Relaxed structures from a DFT study of a Si dangling bond (backed by two O and one Si) near the interface of SiO2 on Si0.75Ge0.25(110) strained to Si

They can include metastable forms and reference structures, such as a clean host or a free molecule. Learned potentials proposed many of the starting structures, and made any amorphous part.

A reaction's end (Ge24H7O74Si128, net moment 1 μB), relaxed in HSE06:
233
Lattice="10.8886 0 0 0 11.5491 0 -0.1192 0.8476 31.2664" pbc="T T T"
Si 1.501 4.086 0.547
Si 1.512 0.319 0.641
Si 7.969 6.075 0.636
Si 1.471 7.899 0.649
Si 7.941 2.158 0.653
Si 2.854 6.026 0.695
Si 2.736 9.877 0.722
Si 2.905 2.206 0.789
Si 6.692 4.13 0.849
Si 6.713 8.03 0.845
Si 8.067 9.938 0.81
Si 6.628 0.219 0.866
Si 0.007 0.298 2.512
Si 9.5 2.196 2.469
Si 0.016 4.116 2.456
Si 9.498 6.02 2.466
Ge 0.017 7.948 2.566
Si 9.54 9.922 2.619
Si 4.026 6.044 2.722
Si 3.993 9.903 2.706
Si 5.348 0.247 2.793
Si 4.054 2.182 2.798
Ge 5.408 4.124 2.821
Ge 5.396 7.991 2.799
Si 1.238 0.266 4.544
Si 8.162 2.189 4.468
Si 1.286 4.159 4.485
Si 8.206 6.041 4.492
Si 6.788 0.287 4.62
Ge 2.612 2.197 4.648
Si 2.668 6.044 4.609
Si 1.3 7.939 4.607
Ge 2.646 9.898 4.643
Ge 8.188 9.901 4.601
Si 6.865 4.128 4.665
Si 6.829 7.94 4.673
Si 10.853 0.24 6.508
Ge 9.47 2.166 6.477
Ge -0.018 4.149 6.49
Si 4.086 6.04 6.502
Si 9.501 6.087 6.46
Si -0.024 7.978 6.544
Si 5.462 0.254 6.558
Ge 4.08 2.205 6.589
Si 5.474 4.143 6.554
Si 5.437 7.968 6.569
Si 4.088 9.895 6.562
Si 9.515 9.886 6.578
Ge 8.126 6.06 8.415
Ge 1.35 0.264 8.467
Si 6.797 0.263 8.483
Si 2.704 2.219 8.527
Si 8.129 2.187 8.462
Si 1.339 4.104 8.473
Si 6.779 4.098 8.488
Ge 2.721 6.049 8.468
Si 1.341 7.995 8.465
Si 6.752 8.005 8.52
Si 2.743 9.87 8.495
Si 8.149 9.896 8.492
Si 9.493 2.185 10.383
Si -0.007 4.082 10.4
Si 4.084 6.086 10.421
Ge 9.55 6.061 10.388
Si 0.024 8.02 10.416
Si 9.518 9.898 10.404
Si -0.031 11.817 10.432
Ge 5.408 11.812 10.434
Si 4.014 2.199 10.457
Ge 5.42 4.122 10.451
Si 5.435 7.986 10.472
Si 4.041 9.858 10.459
Si 8.137 2.191 12.307
Si 1.329 4.101 12.336
Ge 2.684 6.066 12.342
Si 1.352 11.801 12.349
Si 2.683 2.185 12.384
Si 6.787 4.091 12.403
Ge 8.139 6.051 12.373
Si 1.315 8.022 12.386
Si 6.748 7.991 12.428
Si 2.715 9.898 12.404
Ge 8.166 9.897 12.377
Si 6.781 11.834 12.387
Ge 9.537 2.22 14.228
Si 4.063 2.169 14.288
Si 5.432 4.07 14.32
Si 0.02 4.157 14.277
Ge 4.105 6.066 14.326
Si 9.54 6.066 14.291
Si -0.019 7.979 14.327
Ge 0.022 11.777 14.338
Si 5.426 11.824 14.306
Si 5.433 8.034 14.389
Si 4.038 9.919 14.373
Si 9.493 9.859 14.363
Si 1.463 4.099 16.135
Si 2.78 2.167 16.239
Ge 8.225 2.198 16.247
Si 6.758 4.092 16.247
Ge 8.093 6.061 16.185
Si 8.09 9.901 16.249
Si 6.789 11.832 16.218
Si 2.726 6.038 16.256
Ge 1.293 7.971 16.347
Si 2.707 9.918 16.349
Si 1.359 11.846 16.327
Si 6.695 8.019 16.386
Si 0.198 4.188 18.054
Si 9.527 5.934 18.051
Si 4.128 2.181 18.174
Si 9.685 2.316 18.163
Si 5.455 4.107 18.207
Si 4.037 5.983 18.192
Si 9.405 9.973 18.171
Si 5.478 11.81 18.154
Si 10.649 7.976 18.257
Si 4.027 10.004 18.323
Si -0.021 11.797 18.259
Si 5.273 7.952 18.358
O 8.596 5.487 19.339
H 3.22 2.156 19.358
O 8.642 2.738 19.369
O 1.058 4.317 19.469
O 6.414 11.733 19.509
O 6.393 4.084 19.57
O 3.12 5.952 19.556
O 8.513 10.129 19.553
O 0.845 11.541 19.636
O 3.216 10.42 19.706
O 6.045 7.696 19.811
Si 7.969 4.11 19.912
Si 1.919 5.315 20.414
Si 7.398 10.871 20.443
Si 0.359 7.942 20.522
Si 1.852 10.663 20.554
O 1.34 9.171 20.898
O 1.018 6.526 20.987
Si 6.059 8.218 21.334
O 6.641 9.728 21.3
O 8.28 4.111 21.473
O 8.039 11.913 21.504
O 2.488 4.497 21.669
O 2.012 11.48 21.929
O 4.587 8.286 22.014
O 6.913 7.229 22.314
O 3.108 2.117 22.605
O 4.942 4.015 22.575
Si 3.353 3.705 22.745
H 10.111 11.229 22.701
O 10.418 10.327 22.808
Si 8.724 4.618 22.916
Si 7.659 0.868 22.991
O 6.567 2.034 23.008
O 9.14 6.191 22.969
H 9.625 9.794 22.967
Si 2.098 0.985 23.149
O 9.977 3.759 23.44
Si 8.037 7.261 23.492
O 0.684 1.676 23.585
Si 6.071 3.449 23.597
Si 4.396 8.383 23.62
O 9.028 1.318 23.703
O 8.342 8.864 23.666
O 7.37 4.39 23.794
O 7.028 11.188 23.791
O 3.179 9.332 24.018
Si 10.211 2.323 24.149
O 4.088 6.902 24.213
O 2.933 4.073 24.272
O 5.775 8.962 24.265
H 0.308 10.077 24.268
Si 7.175 9.737 24.436
O 2.657 11.796 24.472
O 5.345 3.306 25.041
O 7.8 6.839 25.049
Si 2.374 10.296 25.048
O 0.812 9.959 25.103
Si 3.897 3.825 25.559
Si 3.585 6.716 25.747
O 10.105 2.541 25.756
O 1.986 6.939 25.85
O 7.571 9.953 25.98
O 10.259 7.124 26.134
O 9.021 4.866 26.323
O 4.012 5.258 26.301
Si 8.786 6.464 26.289
O 3.273 2.705 26.518
H 6.588 12.253 26.499
O 4.342 7.858 26.586
O 2.931 10.096 26.558
Si 9.462 3.442 26.945
Si 0.783 7.066 26.914
Si 6.762 10.902 27.033
Si 4.076 9.266 27.331
O 5.353 10.214 27.312
O 8.153 2.786 27.647
O 8.106 7.031 27.635
O 1.401 1.331 27.81
O 0.869 5.816 27.92
O 1.002 8.342 27.865
Si 2.667 2.314 27.95
O 10.501 3.615 28.171
O 7.524 10.949 28.448
O 9.905 12.058 28.581
O 2.188 3.671 28.694
O 9.698 9.46 28.738
O 3.761 1.528 28.846
Si 0.802 4.496 28.812
O 7.411 4.945 28.941
O 3.829 8.837 28.875
Si 7.481 3.349 29.012
Si 7.421 6.542 29.005
Si 0.579 12.139 28.98
O 5.957 2.848 29.104
O 5.909 7.114 29.099
Si 0.376 9.204 29.054
O 1.14 10.63 29.14
Si 8.964 10.85 29.114
Si 4.812 2.087 29.934
Si 4.761 7.959 29.871
O 8.328 2.913 30.332
O 8.311 6.984 30.297
O 0.705 1.339 30.41
O 0.557 4.852 30.372
O 0.51 8.523 30.512
O 3.794 6.952 30.689
O 8.862 10.931 30.717
O 5.511 0.923 30.806
O 3.999 3.068 30.927
O 5.517 8.98 30.866
H 3.571 10.746 30.857
H 5.6 5.017 30.999

A reaction's end (Ge24H7O74Si128, net moment 1 μB), relaxed in HSE06:
233
Lattice="10.8886 0 0 0 11.5491 0 -0.1192 0.8476 31.2664" pbc="T T T"
Si 1.507 4.104 0.549
Si 1.491 0.326 0.638
Si 7.931 2.171 0.644
Si 7.964 6.085 0.624
Si 2.861 6.047 0.677
Si 1.462 7.907 0.665
Si 2.724 9.887 0.72
Si 2.896 2.209 0.778
Si 6.682 4.143 0.842
Si 6.705 8.038 0.842
Si 8.061 9.941 0.811
Si 6.627 0.227 0.86
Si 0 0.311 2.514
Si 9.495 2.211 2.46
Si 0.016 4.13 2.454
Si 9.491 6.03 2.459
Ge 0.011 7.957 2.577
Si 9.537 9.933 2.617
Si 4.026 6.054 2.71
Si 3.989 9.913 2.701
Si 5.344 0.256 2.788
Si 4.046 2.189 2.788
Ge 5.404 4.132 2.816
Ge 5.392 8 2.796
Si 1.236 0.277 4.542
Si 8.16 2.201 4.462
Si 1.283 4.17 4.484
Si 8.202 6.051 4.487
Si 6.785 0.298 4.615
Ge 2.61 2.208 4.642
Si 2.667 6.054 4.599
Si 1.3 7.95 4.612
Ge 2.644 9.91 4.64
Ge 8.184 9.912 4.598
Si 6.861 4.138 4.66
Si 6.827 7.951 4.669
Si 10.851 0.251 6.505
Ge 9.468 2.177 6.473
Ge -0.02 4.16 6.488
Si 4.084 6.05 6.496
Si 9.499 6.098 6.454
Si -0.025 7.988 6.546
Si 5.462 0.265 6.555
Ge 4.08 2.217 6.582
Si 5.473 4.154 6.55
Si 5.436 7.979 6.565
Si 4.088 9.906 6.559
Si 9.514 9.896 6.573
Ge 8.127 6.072 8.411
Ge 1.35 0.274 8.46
Si 6.796 0.274 8.48
Si 2.705 2.23 8.519
Si 8.128 2.198 8.46
Si 1.339 4.115 8.47
Si 6.779 4.11 8.483
Ge 2.721 6.06 8.464
Si 1.342 8.007 8.467
Si 6.751 8.016 8.516
Si 2.744 9.881 8.494
Si 8.149 9.906 8.486
Si 4.016 2.211 10.447
Si 9.495 2.196 10.38
Si -0.005 4.094 10.397
Ge 5.421 4.134 10.446
Si 4.084 6.098 10.419
Ge 9.554 6.074 10.381
Si 0.027 8.033 10.42
Si 9.519 9.909 10.397
Si -0.03 11.828 10.423
Ge 5.41 11.823 10.433
Si 5.436 7.997 10.469
Si 4.041 9.869 10.46
Si 8.139 2.203 12.305
Si 1.332 4.112 12.333
Ge 2.686 6.079 12.344
Si 1.355 11.812 12.337
Si 2.685 2.196 12.371
Si 6.791 4.105 12.395
Ge 8.144 6.064 12.365
Si 1.316 8.033 12.395
Si 6.749 8.001 12.425
Si 2.719 9.908 12.409
Ge 8.167 9.908 12.368
Si 6.784 11.845 12.386
Ge 9.538 2.233 14.228
Si 4.075 2.182 14.265
Si 5.434 4.085 14.307
Si 0.023 4.167 14.275
Ge 4.104 6.08 14.33
Si 9.544 6.073 14.282
Si -0.018 7.99 14.34
Ge 0.025 11.789 14.322
Si 5.43 11.835 14.306
Si 5.443 8.043 14.392
Si 4.044 9.926 14.38
Si 9.496 9.873 14.35
Si 1.47 4.103 16.128
Si 2.795 2.181 16.209
Ge 8.224 2.217 16.249
Si 6.745 4.104 16.239
Ge 8.092 6.062 16.169
Si 8.094 9.926 16.232
Si 6.786 11.852 16.226
Si 2.72 6.051 16.265
Si 1.388 11.861 16.288
Ge 1.271 7.981 16.376
Si 6.715 8.03 16.389
Si 2.714 9.922 16.363
Si 9.521 5.848 18.025
Si 0.225 4.157 18.059
Si 9.417 10.082 18.136
Si 4.114 2.19 18.157
Si 9.686 2.317 18.166
Si 5.441 4.111 18.204
Si 4.032 6 18.203
Si 0.031 11.849 18.212
Si 5.477 11.833 18.168
Si 10.472 7.982 18.332
Si 4.051 10.005 18.335
Si 5.299 7.952 18.356
H 8.919 7.862 18.697
H 3.192 2.169 19.33
O 8.615 5.405 19.324
O 8.653 2.685 19.395
O 1.071 4.324 19.474
O 8.556 10.31 19.519
O 6.384 11.793 19.544
O 6.391 4.042 19.553
O 3.096 6 19.557
O 0.913 11.597 19.577
O 3.248 10.404 19.731
O 6.101 7.674 19.784
Si 7.96 4.054 19.925
Si 1.898 5.354 20.416
Si 7.406 10.937 20.447
Si 1.859 10.682 20.519
Si 0.283 7.971 20.557
O 1.266 9.22 20.832
O 0.958 6.553 20.955
O 6.69 9.726 21.243
Si 6.152 8.203 21.305
O 8.214 4.082 21.491
O 9.873 8.204 21.515
O 8.042 11.93 21.548
O 2.481 4.561 21.683
H 9.793 9.083 21.891
O 1.944 11.447 21.93
O 4.681 8.231 21.999
O 7.038 7.237 22.27
O 3.003 2.123 22.559
O 4.909 3.95 22.585
Si 3.309 3.697 22.739
Si 8.68 4.546 22.946
O 9.182 6.08 23.027
Si 7.645 0.81 23.054
Si 2.041 0.966 23.138
O 6.55 1.981 23.065
O 9.906 3.636 23.436
Si 8.166 7.272 23.447
O 0.643 1.615 23.63
Si 6.035 3.397 23.622
Si 4.476 8.328 23.601
O 8.444 8.876 23.676
O 7.324 4.349 23.827
O 6.963 11.113 23.782
O 8.97 1.215 23.857
O 3.263 9.307 23.964
Si 10.165 2.236 24.197
O 4.09 6.867 24.203
O 2.895 4.052 24.272
O 5.853 8.857 24.274
Si 7.234 9.68 24.433
O 2.67 11.779 24.438
O 0.817 10.029 24.78
H 0.415 9.17 24.902
Si 2.408 10.263 24.948
O 7.867 6.862 25.018
O 5.295 3.273 25.063
Si 3.851 3.807 25.564
Si 3.593 6.71 25.74
O 10.119 2.526 25.797
O 1.995 6.984 25.855
O 7.608 9.929 25.982
O 10.295 7.156 26.143
O 9.073 4.882 26.325
O 3.968 5.243 26.305
Si 8.814 6.477 26.271
O 3.214 2.699 26.529
O 2.874 10.022 26.486
H 6.684 12.265 26.486
O 4.367 7.845 26.573
Si 0.808 7.043 26.947
Si 9.464 3.447 26.956
Si 6.776 10.898 26.994
O 5.313 10.279 27.17
Si 4.078 9.276 27.269
O 8.134 2.813 27.638
O 8.123 7.029 27.621
O 1.372 1.308 27.826
O 0.906 5.77 27.905
O 1.002 8.315 27.907
Si 2.64 2.289 27.966
O 10.481 3.611 28.206
O 7.48 10.886 28.447
O 9.866 12.031 28.571
O 2.169 3.631 28.742
O 9.68 9.435 28.732
O 3.752 1.506 28.844
Si 0.795 4.474 28.834
O 3.867 8.895 28.831
O 7.375 4.961 28.936
Si 7.458 3.367 29.002
Si 7.421 6.558 28.988
Si 0.535 12.125 28.99
O 5.939 2.849 29.091
O 5.918 7.153 29.081
Si 0.352 9.189 29.08
Si 8.928 10.818 29.105
O 1.108 10.619 29.153
Si 4.765 7.999 29.844
Si 4.804 2.079 29.926
O 8.31 2.931 30.321
O 8.309 6.991 30.286
O 0.654 1.327 30.419
O 0.549 4.876 30.381
O 0.477 8.522 30.541
O 3.775 7 30.65
O 8.841 10.911 30.708
O 5.514 0.922 30.798
O 3.994 3.06 30.922
O 5.512 9.004 30.861
H 3.553 10.753 30.85
H 5.583 5.032 30.997
